Relaxed structures from a DFT study of an adatom of Zr on free-standing monolayer 1T-ZrS2

They can include metastable forms and reference structures, such as a clean host or a free molecule. Learned potentials proposed many of the starting structures, and made any amorphous part.

A slab (S72Zr37, charge +2, net moment 2 μB), relaxed in r2SCAN+rVV10:
109
Lattice="22.0701 0 0 -11.035 19.1132 0 0 0 19" pbc="T T F"
S 1.847 1.113 7.49
S 5.515 1.092 7.525
S 9.2 1.082 7.519
S 12.882 1.075 7.534
S 16.551 1.067 7.512
S 20.206 1.08 7.534
S 18.39 4.247 7.515
S 0.002 4.254 7.541
S 3.707 4.291 7.544
S 14.688 4.264 7.522
S -1.837 7.418 7.542
S 16.545 7.421 7.534
S -3.676 10.604 7.51
S 0.009 10.608 7.535
S 14.699 10.605 7.52
S -5.524 13.796 7.485
S -1.829 13.799 7.499
S 1.853 13.803 7.535
S 9.174 13.758 7.546
S 12.847 13.792 7.526
S -7.373 17 7.499
S -3.674 17.001 7.485
S 0.014 16.996 7.51
S 3.694 16.996 7.542
S 7.354 16.983 7.541
S 10.995 16.957 7.492
S 7.349 4.27 7.574
S 11.031 4.263 7.557
S 1.857 7.426 7.581
S 5.516 7.437 7.605
S 9.184 7.442 7.598
S 12.859 7.431 7.557
S 3.692 10.612 7.579
S 7.354 10.62 7.607
S 11.012 10.616 7.576
S 5.533 13.793 7.582
Zr -10.946 19.062 8.743
Zr -1.848 3.232 8.914
Zr 16.479 3.23 8.904
Zr 1.944 3.277 8.91
Zr -7.343 12.727 8.932
Zr -3.672 12.742 8.93
Zr 9.172 15.789 8.914
Zr -5.5 15.918 8.899
Zr -1.836 15.924 8.928
Zr -3.658 19.111 8.933
Zr 7.311 19.097 8.902
Zr 14.686 0.007 8.976
Zr 5.562 3.185 9.024
Zr 9.203 3.193 8.984
Zr 12.848 3.186 9
Zr -0.003 6.4 8.986
Zr 7.367 6.376 9.05
Zr 11.031 6.375 9.021
Zr 14.701 6.395 9
Zr 18.373 6.39 8.975
Zr 12.873 9.548 8.985
Zr -5.516 9.563 8.954
Zr -1.844 9.564 8.964
Zr 1.829 9.572 8.993
Zr 5.518 9.557 9.041
Zr -0.006 12.746 8.96
Zr 3.66 12.744 8.993
Zr 11.059 12.704 9.028
Zr -9.158 15.887 8.956
Zr 1.829 15.928 8.963
Zr 5.49 15.917 8.987
Zr -7.302 19.104 8.957
Zr -0.005 19.111 8.953
Zr 3.698 6.418 9.062
Zr 9.198 9.547 9.051
Zr 7.325 12.702 9.064
S -9.238 18.077 10.339
S 3.66 2.118 10.395
S 7.365 2.097 10.424
S 11.03 2.109 10.421
S 14.72 2.134 10.407
S -1.848 5.275 10.422
S 1.823 5.276 10.438
S 12.882 5.306 10.439
S 16.548 5.3 10.408
S -3.684 8.496 10.407
S -0.017 8.494 10.428
S 14.725 8.508 10.422
S -5.514 11.691 10.381
S -1.852 11.689 10.392
S 1.82 11.692 10.428
S 12.903 11.688 10.426
S -7.346 14.874 10.376
S -3.687 14.872 10.361
S -0.013 14.874 10.392
S 3.671 14.882 10.428
S 7.378 14.898 10.439
S 11.032 14.886 10.398
S -5.519 18.04 10.376
S -1.847 18.045 10.381
S 1.836 18.057 10.407
S 5.546 18.079 10.419
S 0.046 2.091 10.476
S 18.296 2.175 10.485
S 5.515 5.297 10.473
S 9.204 5.293 10.459
S 3.658 8.51 10.479
S 7.353 8.498 10.487
S 11.054 8.497 10.46
S 5.495 11.691 10.48
S 9.206 11.69 10.475
S 9.244 18.035 10.476
Zr 20.198 1.087 11.515

A slab (S72Zr37, charge +2), relaxed in r2SCAN+rVV10:
109
Lattice="22.0701 0 0 -11.035 19.1132 0 0 0 19" pbc="T T F"
S 1.877 1.085 7.424
S 20.197 1.084 7.423
S 11.036 16.949 7.423
S 5.577 1.116 7.521
S 16.494 1.116 7.519
S 0.001 4.237 7.513
S 3.755 4.273 7.522
S 18.318 4.273 7.521
S -1.851 7.429 7.548
S 1.854 7.429 7.548
S 0.001 10.617 7.54
S 9.213 13.726 7.519
S 12.859 13.727 7.52
S -5.527 13.795 7.546
S -1.84 13.805 7.539
S 1.841 13.805 7.539
S 5.53 13.794 7.545
S -7.365 16.996 7.512
S -3.675 17.004 7.546
S 3.677 17.005 7.545
S 7.368 16.997 7.51
S 9.202 1.087 7.589
S 12.87 1.086 7.588
S 7.377 4.26 7.615
S 11.036 4.262 7.631
S 14.695 4.26 7.614
S 5.541 7.425 7.59
S 9.208 7.427 7.632
S 12.864 7.427 7.632
S 16.531 7.426 7.59
S -3.688 10.612 7.554
S 3.691 10.612 7.553
S 7.376 10.602 7.589
S 11.036 10.596 7.614
S 14.696 10.602 7.589
S 0.001 17.004 7.552
Zr 0.003 0.001 8.753
Zr 3.773 0.065 8.823
Zr 18.299 0.064 8.819
Zr 1.943 3.236 8.824
Zr 20.13 3.235 8.823
Zr 9.206 15.813 8.819
Zr 12.866 15.814 8.822
Zr 11.036 -0.001 9.004
Zr -3.681 6.412 9.017
Zr 0.001 6.38 8.969
Zr 3.683 6.413 9.018
Zr -5.514 9.558 9.004
Zr -1.833 9.566 8.978
Zr 1.834 9.566 8.978
Zr 5.517 9.558 9.004
Zr -7.322 12.719 9.015
Zr -3.667 12.744 8.976
Zr 0.001 12.743 8.982
Zr 3.669 12.743 8.976
Zr 7.324 12.719 9.016
Zr -5.511 15.925 8.969
Zr -1.835 15.92 8.975
Zr 1.835 15.92 8.974
Zr 5.51 15.925 8.966
Zr -3.64 19.097 9.014
Zr 3.642 19.098 9.016
Zr 5.577 3.22 9.062
Zr 9.214 3.191 9.066
Zr 12.859 3.191 9.065
Zr 16.497 3.22 9.06
Zr 7.371 6.384 9.067
Zr 11.036 6.372 9.097
Zr 14.702 6.383 9.067
Zr 9.192 9.539 9.066
Zr 12.88 9.539 9.066
Zr 11.037 12.673 9.061
S 0 2.133 10.419
S 3.639 2.101 10.37
S 18.433 2.1 10.368
S -1.836 5.259 10.381
S 1.838 5.259 10.381
S -3.663 8.502 10.447
S 0.001 8.48 10.416
S 3.665 8.503 10.447
S -5.504 11.69 10.446
S -1.837 11.682 10.42
S 1.839 11.682 10.42
S 5.505 11.691 10.445
S -7.399 14.893 10.38
S -3.69 14.875 10.414
S 0.001 14.866 10.419
S 3.693 14.875 10.413
S 7.401 14.895 10.378
S 11.036 14.914 10.367
S -9.187 18.047 10.417
S -1.84 18.036 10.445
S 1.842 18.036 10.445
S 9.189 18.048 10.418
S -5.561 18.076 10.38
S 5.564 18.076 10.378
S 7.35 2.106 10.48
S 11.036 2.101 10.489
S 14.722 2.106 10.479
S 5.499 5.312 10.481
S 9.189 5.305 10.516
S 12.883 5.304 10.516
S 16.573 5.312 10.48
S 7.338 8.507 10.491
S 11.036 8.505 10.516
S 14.735 8.507 10.491
S 9.185 11.697 10.479
S 12.887 11.697 10.479
Zr 0.001 0 11.577

A slab (S72Zr37, charge +2, net moment 2 μB), relaxed in r2SCAN+rVV10:
109
Lattice="22.0701 0 0 -11.035 19.1132 0 0 0 19" pbc="T T F"
S 1.903 1.104 7.417
S 20.193 1.097 7.431
S 11.043 16.952 7.434
S 5.574 1.114 7.517
S 16.492 1.123 7.524
S -0.001 4.233 7.528
S 3.743 4.271 7.523
S 18.329 4.273 7.534
S -1.858 7.423 7.546
S 1.857 7.423 7.537
S -3.696 10.606 7.549
S 0.001 10.611 7.521
S 3.697 10.606 7.539
S 9.216 13.721 7.524
S 12.862 13.731 7.528
S -5.535 13.79 7.537
S -1.843 13.807 7.516
S 1.844 13.806 7.512
S 5.537 13.791 7.523
S -7.372 16.998 7.512
S -3.676 17.01 7.525
S 0 17.012 7.533
S 3.677 17.014 7.52
S 7.38 17.004 7.495
S 9.204 1.094 7.581
S 12.869 1.096 7.583
S 7.379 4.264 7.614
S 11.039 4.268 7.638
S 14.701 4.266 7.627
S 5.546 7.424 7.589
S 9.214 7.428 7.642
S 16.528 7.424 7.603
S 7.381 10.597 7.588
S 11.042 10.6 7.629
S 14.693 10.599 7.6
S 12.865 7.428 7.652
Zr 0.017 0.018 8.629
Zr 18.282 0.052 8.831
Zr 9.183 15.802 8.827
Zr 12.894 15.798 8.848
Zr 3.78 0.051 8.851
Zr 1.932 3.25 8.869
Zr 20.132 3.263 8.868
Zr -5.496 15.928 8.943
Zr 1.832 15.922 8.949
Zr 5.499 15.921 8.932
Zr 11.031 0.002 8.999
Zr -3.686 6.415 9.024
Zr 0.008 6.388 8.957
Zr 3.691 6.401 9.013
Zr -5.512 9.557 9.017
Zr -1.829 9.568 8.964
Zr 1.839 9.564 8.963
Zr 5.514 9.551 9.006
Zr -7.318 12.711 9.016
Zr -3.662 12.745 8.958
Zr 0.002 12.744 8.952
Zr 3.667 12.741 8.951
Zr 7.32 12.708 9.006
Zr -1.832 15.926 8.956
Zr -3.645 19.11 9.004
Zr 3.634 19.103 9.004
Zr 5.566 3.214 9.052
Zr 9.207 3.19 9.065
Zr 12.854 3.19 9.069
Zr 16.494 3.218 9.075
Zr 7.366 6.377 9.07
Zr 11.034 6.369 9.113
Zr 14.7 6.38 9.087
Zr 9.189 9.534 9.074
Zr 12.878 9.537 9.086
Zr 11.034 12.671 9.078
S 0.027 2.094 10.417
S 3.644 2.101 10.374
S 18.436 2.094 10.374
S -1.828 5.27 10.4
S 1.832 5.279 10.394
S -3.654 8.507 10.45
S 0.003 8.487 10.405
S 3.661 8.506 10.441
S -5.495 11.699 10.445
S -1.832 11.687 10.401
S 1.838 11.687 10.397
S 5.497 11.698 10.434
S -7.388 14.899 10.387
S -3.686 14.875 10.396
S 0.003 14.864 10.394
S 3.693 14.875 10.386
S 7.389 14.899 10.371
S 11.033 14.925 10.367
S -1.839 18.031 10.433
S 1.842 18.027 10.431
S -9.185 18.091 10.403
S -5.547 18.059 10.379
S 5.557 18.06 10.37
S 9.179 18.056 10.384
S 7.349 2.103 10.479
S 11.035 2.097 10.49
S 14.721 2.098 10.485
S 5.497 5.311 10.484
S 9.184 5.301 10.523
S 12.883 5.3 10.53
S 16.577 5.312 10.495
S 7.333 8.509 10.495
S 11.033 8.507 10.531
S 14.739 8.511 10.506
S 9.178 11.702 10.486
S 12.891 11.703 10.492
Zr 11.018 19.082 11.583

A slab (S72Zr37, net moment 2 μB), relaxed in r2SCAN+rVV10:
109
Lattice="22.0701 0 0 -11.035 19.1132 0 0 0 19" pbc="T T F"
S 11.036 16.989 7.493
S 1.836 1.053 7.596
S 5.523 1.064 7.588
S 9.196 1.062 7.603
S 12.88 1.062 7.606
S 16.551 1.064 7.593
S 20.236 1.053 7.597
S 0 4.239 7.613
S 3.674 4.242 7.605
S 7.357 4.246 7.601
S 11.038 4.248 7.606
S 14.717 4.245 7.606
S 18.398 4.241 7.609
S -1.834 7.432 7.614
S 1.835 7.432 7.612
S 5.515 7.436 7.602
S 9.199 7.437 7.603
S 12.875 7.436 7.605
S 16.558 7.436 7.607
S -3.678 10.625 7.616
S 0 10.62 7.616
S 3.679 10.625 7.613
S 7.361 10.628 7.607
S 11.037 10.616 7.592
S 14.712 10.627 7.61
S -5.525 13.809 7.618
S -1.843 13.802 7.616
S 1.844 13.802 7.614
S 5.527 13.81 7.616
S 9.203 13.813 7.598
S 12.87 13.811 7.6
S -7.365 16.99 7.598
S -3.685 16.988 7.608
S 0.001 16.986 7.606
S 3.688 16.989 7.61
S 7.368 16.991 7.599
Zr 3.701 0.011 8.998
Zr 11.037 0 9.036
Zr 18.372 0.012 9.001
Zr 1.835 3.165 9.044
Zr 5.516 3.191 9.046
Zr 9.197 3.186 9.043
Zr 12.877 3.186 9.047
Zr 20.24 3.165 9.046
Zr -3.674 6.367 9.046
Zr 3.676 6.367 9.043
Zr 7.358 6.372 9.032
Zr 11.036 6.373 9.045
Zr 14.716 6.372 9.036
Zr -5.519 9.563 9.048
Zr 5.521 9.561 9.043
Zr 11.037 12.72 9.002
Zr 7.372 12.757 9.048
Zr 14.698 12.76 9.05
Zr -5.538 15.933 9.048
Zr -1.844 15.928 9.046
Zr 1.846 15.928 9.046
Zr 5.539 15.933 9.049
Zr 9.247 15.957 9.012
Zr 12.82 15.959 9.014
Zr -3.675 19.108 9.048
Zr 11.036 19.053 9.01
Zr 16.559 3.19 9.052
Zr 0.001 6.363 9.058
Zr -1.84 9.556 9.055
Zr 1.841 9.556 9.052
Zr 9.192 9.559 9.05
Zr 12.881 9.559 9.05
Zr -3.685 12.747 9.062
Zr 0.001 12.745 9.054
Zr 3.687 12.747 9.058
Zr 3.678 19.109 9.053
S 0.003 2.077 10.491
S 3.685 2.125 10.48
S 7.356 2.124 10.483
S 11.035 2.122 10.483
S 14.716 2.124 10.488
S 18.391 2.123 10.485
S -1.838 5.297 10.489
S 1.843 5.298 10.486
S 5.52 5.312 10.482
S 9.194 5.311 10.481
S 12.877 5.311 10.484
S 16.553 5.312 10.487
S -3.68 8.493 10.489
S 0.002 8.493 10.493
S 3.683 8.493 10.485
S 7.355 8.493 10.484
S 11.036 8.497 10.486
S 14.716 8.493 10.487
S -5.527 11.686 10.492
S -1.839 11.682 10.495
S 1.843 11.682 10.493
S 5.529 11.685 10.488
S 9.199 11.677 10.484
S 12.872 11.678 10.486
S -7.397 14.891 10.495
S -3.687 14.875 10.491
S 0.002 14.871 10.488
S 3.69 14.873 10.49
S 7.4 14.89 10.494
S -5.514 18.058 10.482
S -1.836 18.052 10.485
S 1.837 18.051 10.487
S 5.518 18.055 10.486
S 11.035 14.744 10.598
S -9.086 18.116 10.593
S 9.094 18.111 10.597
Zr 11.041 16.991 11.507

A slab (S72Zr37), relaxed in r2SCAN+rVV10:
109
Lattice="22.0701 0 0 -11.035 19.1132 0 0 0 19" pbc="T T F"
S 1.839 1.031 7.523
S 5.515 1.047 7.548
S 20.261 1.08 7.513
S -0.028 4.262 7.523
S 3.686 4.252 7.502
S 7.373 4.254 7.542
S 1.824 7.437 7.545
S 5.532 7.442 7.54
S 9.196 1.06 7.56
S 12.886 1.077 7.58
S 16.544 1.111 7.562
S 11.058 4.263 7.594
S 14.727 4.279 7.612
S 18.393 4.267 7.605
S -1.852 7.436 7.604
S 9.222 7.446 7.593
S 12.895 7.442 7.642
S -3.683 10.615 7.635
S -0.016 10.613 7.593
S 3.676 10.619 7.556
S 7.382 10.628 7.588
S 11.055 10.629 7.639
S -5.523 13.803 7.636
S -1.852 13.798 7.6
S 1.835 13.797 7.565
S 5.534 13.808 7.574
S 9.23 13.797 7.603
S 12.876 13.8 7.648
S -7.359 16.978 7.605
S -3.692 16.98 7.595
S -0.009 16.992 7.568
S 3.689 16.997 7.576
S 7.392 16.96 7.556
S 11.054 16.982 7.6
S 16.548 7.436 7.651
S 14.717 10.62 7.658
Zr 7.309 19.085 8.8
Zr 1.802 3.165 8.918
Zr 3.642 0.035 8.995
Zr 7.337 0.011 9.017
Zr 11.016 0.01 9.001
Zr 22.023 0.042 9.05
Zr 5.486 3.184 8.961
Zr 9.182 3.19 8.993
Zr 16.539 3.254 9.018
Zr 0.012 6.324 8.995
Zr 3.662 6.345 8.959
Zr -3.646 6.354 9.045
Zr 7.346 6.364 8.987
Zr 1.838 9.534 9.013
Zr 5.514 9.541 8.988
Zr -0.003 12.733 9.024
Zr 3.677 12.721 8.996
Zr 7.352 12.737 9.046
Zr -1.849 15.931 9.026
Zr 1.827 15.921 8.982
Zr 5.498 15.9 9.037
Zr 9.249 15.877 9.006
Zr -9.196 15.964 9.043
Zr 3.645 19.11 9.04
Zr 20.243 3.124 9.05
Zr 12.869 3.184 9.055
Zr 11.028 6.367 9.054
Zr 14.713 6.393 9.097
Zr -1.826 9.543 9.068
Zr -5.5 9.557 9.086
Zr 9.189 9.552 9.051
Zr 12.878 9.558 9.091
Zr -3.677 12.743 9.065
Zr 11.055 12.728 9.091
Zr -7.347 12.757 9.084
Zr -5.524 15.947 9.069
S 3.692 2.143 10.42
S 7.349 2.137 10.429
S 1.862 5.313 10.419
S 5.507 5.304 10.413
S 3.686 8.483 10.426
S 1.851 11.678 10.448
S 5.504 11.671 10.45
S 3.672 14.866 10.446
S 1.836 18.044 10.449
S 5.566 18.077 10.407
S 11.02 2.117 10.456
S 14.708 2.115 10.465
S 0.163 2.219 10.533
S -1.816 5.271 10.496
S 9.177 5.302 10.455
S 12.868 5.301 10.505
S 16.574 5.282 10.52
S -3.661 8.481 10.51
S 0.023 8.474 10.462
S 7.34 8.483 10.452
S 11.025 8.49 10.504
S 14.72 8.495 10.539
S -5.506 11.687 10.523
S -1.821 11.685 10.491
S 9.185 11.68 10.498
S 12.876 11.687 10.536
S -7.362 14.888 10.509
S -3.666 14.879 10.492
S 0.013 14.873 10.45
S 7.348 14.864 10.457
S 11.019 14.897 10.514
S -9.219 18.091 10.495
S -5.525 18.081 10.465
S -1.835 18.062 10.452
S 18.319 2.068 10.558
S 9.112 18.007 10.551
Zr 20.315 1.103 11.498

A slab (S72Zr37, net moment 2 μB), relaxed in r2SCAN+rVV10:
109
Lattice="22.0701 0 0 -11.035 19.1132 0 0 0 19" pbc="T T F"
S 16.547 1.046 7.52
S 12.87 1.053 7.547
S 20.237 1.061 7.523
S 11.025 4.241 7.546
S 14.71 4.239 7.525
S 18.401 4.24 7.529
S -1.833 7.432 7.545
S 9.186 7.433 7.546
S 12.865 7.434 7.525
S 16.558 7.436 7.522
S -3.676 10.623 7.545
S 11.019 10.622 7.52
S 14.712 10.63 7.529
S 9.168 13.808 7.526
S 12.878 13.808 7.524
S 7.347 16.962 7.526
S 11.023 16.982 7.54
S 1.844 1.063 7.551
S 5.525 1.066 7.565
S 9.187 1.058 7.571
S 0.007 4.239 7.561
S 3.682 4.24 7.575
S 7.349 4.241 7.571
S 1.843 7.433 7.564
S 5.513 7.435 7.566
S 0.005 10.621 7.562
S 3.678 10.623 7.574
S 7.348 10.621 7.556
S -5.521 13.814 7.561
S -1.837 13.807 7.564
S 1.843 13.801 7.574
S 5.512 13.8 7.564
S -7.353 16.992 7.551
S -3.682 16.996 7.575
S 0 16.985 7.567
S 3.676 16.981 7.556
Zr -0.003 0.016 8.939
Zr 11.007 12.754 8.936
Zr -9.183 15.916 8.94
Zr 7.352 19.084 8.935
Zr 3.723 0.025 8.959
Zr 11.046 0.002 8.997
Zr 1.839 3.195 9.007
Zr 5.522 3.202 9.032
Zr 9.203 3.189 9.005
Zr 12.882 3.187 8.974
Zr 16.562 3.171 8.969
Zr 20.214 3.179 8.99
Zr -0.006 6.37 8.99
Zr 3.68 6.379 9.003
Zr 7.365 6.38 8.996
Zr 11.04 6.377 8.973
Zr 14.71 6.37 8.951
Zr 18.382 6.366 8.974
Zr -1.842 9.555 8.989
Zr 1.841 9.56 9.006
Zr 5.522 9.567 9.01
Zr 9.197 9.569 8.983
Zr 12.866 9.573 8.968
Zr 16.544 9.551 8.975
Zr -3.683 12.737 8.99
Zr 0.003 12.741 9.006
Zr 3.688 12.748 9.023
Zr 14.699 12.73 8.991
Zr 7.375 12.758 8.98
Zr -5.509 15.921 9.007
Zr -1.831 15.924 9.003
Zr 1.851 15.926 9.01
Zr 5.541 15.936 8.98
Zr 9.222 15.942 9.028
Zr -3.661 19.108 9.032
Zr 3.689 19.108 8.984
S -0.007 2.096 10.44
S 3.676 2.114 10.448
S 11.046 2.127 10.434
S 14.72 2.124 10.416
S 18.38 2.129 10.41
S -1.848 5.305 10.423
S 1.832 5.306 10.443
S 9.205 5.317 10.433
S 12.88 5.313 10.409
S 16.547 5.31 10.402
S -3.687 8.489 10.417
S -0.008 8.49 10.435
S 3.677 8.493 10.448
S 7.364 8.498 10.438
S 11.039 8.5 10.415
S 14.711 8.489 10.402
S -5.525 11.675 10.423
S -1.847 11.675 10.435
S 5.531 11.684 10.446
S 9.205 11.682 10.429
S 12.874 11.666 10.411
S -7.383 14.873 10.44
S -3.685 14.861 10.443
S -0.002 14.865 10.448
S 3.689 14.875 10.446
S -5.527 18.054 10.448
S 1.846 18.056 10.439
S 5.524 18.057 10.429
S 7.361 2.126 10.457
S 5.518 5.318 10.453
S 1.835 11.678 10.452
S 11.065 14.749 10.518
S 7.375 14.876 10.463
S -1.831 18.047 10.453
S -9.142 18.082 10.522
S 9.11 18.135 10.517
Zr 10.996 16.968 11.48

A slab (S72Zr37, net moment 4 μB), relaxed in r2SCAN+rVV10:
109
Lattice="22.0701 0 0 -11.035 19.1132 0 0 0 19" pbc="T T F"
S 1.841 1.07 7.525
S 5.536 1.072 7.528
S 16.54 1.072 7.531
S 20.232 1.07 7.525
S 3.684 4.247 7.544
S 18.391 4.247 7.545
S 1.84 7.432 7.549
S 5.522 7.433 7.549
S 0.002 10.62 7.538
S 3.682 10.622 7.55
S 7.362 10.618 7.545
S 11.038 10.601 7.53
S 14.714 10.618 7.547
S 9.193 13.8 7.526
S 12.883 13.8 7.527
S -7.348 16.986 7.526
S -3.675 16.993 7.546
S 3.681 16.993 7.545
S 7.352 16.988 7.527
S 9.199 1.065 7.556
S 12.876 1.065 7.557
S 0.002 4.246 7.551
S 7.362 4.247 7.555
S 11.038 4.248 7.556
S 14.714 4.248 7.557
S -1.835 7.432 7.551
S 9.201 7.432 7.555
S 12.875 7.432 7.557
S 16.553 7.433 7.551
S -3.677 10.622 7.552
S -5.518 13.806 7.555
S -1.839 13.804 7.552
S 1.844 13.805 7.552
S 5.523 13.807 7.552
S 0.003 16.992 7.551
S 11.037 16.99 7.558
Zr 0.001 0.049 8.924
Zr 3.74 0.035 8.919
Zr 18.336 0.036 8.924
Zr 11.037 12.677 8.923
Zr -9.154 15.905 8.925
Zr 9.158 15.905 8.925
Zr 11.038 0.003 8.996
Zr -1.85 3.207 8.988
Zr 1.852 3.207 8.985
Zr 5.528 3.207 9.004
Zr 9.203 3.189 9.003
Zr 12.873 3.188 9.005
Zr 16.546 3.206 9.005
Zr -3.675 6.384 8.99
Zr 0.002 6.379 8.988
Zr 3.679 6.385 8.987
Zr 7.361 6.371 8.994
Zr 11.037 6.367 9.004
Zr 14.714 6.371 8.998
Zr 9.185 9.541 9.003
Zr 12.89 9.54 9.004
Zr -5.504 9.552 8.991
Zr -1.832 9.561 8.993
Zr 1.836 9.561 8.991
Zr 5.509 9.553 8.988
Zr -7.343 12.722 8.991
Zr -3.67 12.74 8.991
Zr 0.003 12.737 8.993
Zr 3.675 12.741 8.989
Zr 7.347 12.725 8.988
Zr -5.492 15.928 8.989
Zr -1.826 15.921 8.99
Zr 1.833 15.922 8.991
Zr 5.498 15.93 8.988
Zr -3.654 19.111 9.004
Zr 3.659 19.111 9.005
S 0.003 2.098 10.434
S 3.686 2.113 10.418
S 7.356 2.124 10.444
S 11.037 2.122 10.444
S 14.718 2.123 10.447
S 18.388 2.114 10.422
S -1.836 5.306 10.435
S 1.841 5.305 10.433
S 5.518 5.314 10.437
S 9.195 5.312 10.443
S 12.879 5.312 10.445
S 16.556 5.314 10.439
S -3.675 8.496 10.446
S 0.002 8.493 10.434
S 3.68 8.496 10.443
S 7.355 8.495 10.437
S 11.037 8.499 10.445
S 14.719 8.495 10.44
S -5.519 11.684 10.437
S -1.839 11.683 10.435
S 1.844 11.683 10.435
S 5.524 11.684 10.434
S 9.21 11.681 10.42
S 12.863 11.681 10.422
S -7.378 14.881 10.435
S -3.681 14.869 10.436
S 0.002 14.866 10.446
S 3.685 14.869 10.436
S 7.382 14.88 10.435
S -1.835 18.049 10.439
S 1.839 18.05 10.439
S -5.523 18.064 10.42
S 5.527 18.063 10.422
S 11.037 14.777 10.491
S -9.114 18.099 10.489
S 9.122 18.097 10.491
Zr 11.039 16.991 11.475

A slab (S72Zr37, charge +1, net moment 3 μB), relaxed in r2SCAN+rVV10:
109
Lattice="22.0701 0 0 -11.035 19.1132 0 0 0 19" pbc="T T F"
S 1.839 1.062 7.516
S 5.53 1.068 7.521
S 9.197 1.065 7.546
S 12.876 1.065 7.547
S 16.541 1.068 7.523
S 20.233 1.063 7.516
S 0 4.238 7.534
S 3.683 4.242 7.534
S 7.361 4.245 7.545
S 14.712 4.245 7.547
S 18.389 4.242 7.536
S -1.84 7.429 7.528
S 1.841 7.429 7.527
S 5.522 7.431 7.534
S 9.201 7.431 7.546
S 12.872 7.431 7.546
S 16.55 7.431 7.535
S -3.681 10.619 7.528
S 0.001 10.618 7.524
S 3.683 10.619 7.528
S 7.364 10.618 7.537
S 11.036 10.605 7.523
S 14.708 10.618 7.537
S -5.525 13.808 7.537
S -1.841 13.806 7.528
S 1.843 13.807 7.528
S 5.527 13.808 7.536
S 9.195 13.803 7.518
S 12.877 13.803 7.518
S -7.355 16.987 7.518
S -3.68 16.994 7.537
S 0.001 16.993 7.535
S 3.682 16.995 7.538
S 7.357 16.987 7.518
S 11.036 16.988 7.547
S 11.037 4.247 7.553
Zr 0.001 0.036 8.92
Zr 3.733 0.029 8.916
Zr 18.34 0.03 8.916
Zr 11.036 12.683 8.918
Zr -9.164 15.909 8.922
Zr 9.164 15.908 8.922
Zr 11.036 0.002 8.98
Zr -1.847 3.199 8.97
Zr 1.85 3.197 8.967
Zr 5.526 3.202 8.99
Zr 9.2 3.187 8.992
Zr 12.872 3.187 8.994
Zr 16.546 3.203 8.992
Zr -3.677 6.377 8.969
Zr 0.002 6.374 8.963
Zr 3.679 6.376 8.968
Zr 7.36 6.37 8.978
Zr 11.036 6.367 8.993
Zr 14.712 6.37 8.98
Zr 9.187 9.542 8.991
Zr 12.886 9.542 8.991
Zr -5.511 9.553 8.97
Zr -1.836 9.557 8.963
Zr 1.838 9.557 8.963
Zr 5.513 9.552 8.969
Zr -7.349 12.727 8.973
Zr -3.674 12.74 8.965
Zr 0.001 12.739 8.964
Zr 3.676 12.74 8.965
Zr 7.349 12.726 8.972
Zr -5.501 15.927 8.972
Zr -1.833 15.924 8.969
Zr 1.834 15.924 8.97
Zr 5.502 15.928 8.972
Zr -3.659 19.111 8.989
Zr 3.661 19.111 8.992
S 0.002 2.099 10.415
S 3.68 2.115 10.405
S 7.353 2.121 10.425
S 11.036 2.119 10.43
S 14.719 2.121 10.427
S 18.392 2.114 10.408
S -1.836 5.305 10.41
S 1.838 5.304 10.409
S 5.513 5.313 10.42
S 9.193 5.311 10.429
S 12.879 5.311 10.43
S 16.559 5.314 10.422
S -3.674 8.496 10.41
S 0.001 8.493 10.404
S 3.677 8.496 10.409
S 7.35 8.496 10.421
S 11.036 8.5 10.426
S 14.721 8.496 10.422
S -5.519 11.683 10.412
S -1.839 11.68 10.405
S 1.841 11.68 10.405
S 5.521 11.683 10.411
S 9.205 11.683 10.408
S 12.867 11.683 10.408
S -7.377 14.878 10.418
S -3.681 14.866 10.411
S 0.001 14.862 10.41
S 3.684 14.865 10.412
S 7.379 14.878 10.418
S -1.837 18.044 10.422
S 1.838 18.044 10.423
S -5.523 18.058 10.407
S 5.526 18.057 10.408
S 11.036 14.779 10.489
S -9.119 18.095 10.488
S 9.122 18.095 10.488
Zr 11.036 16.99 11.484
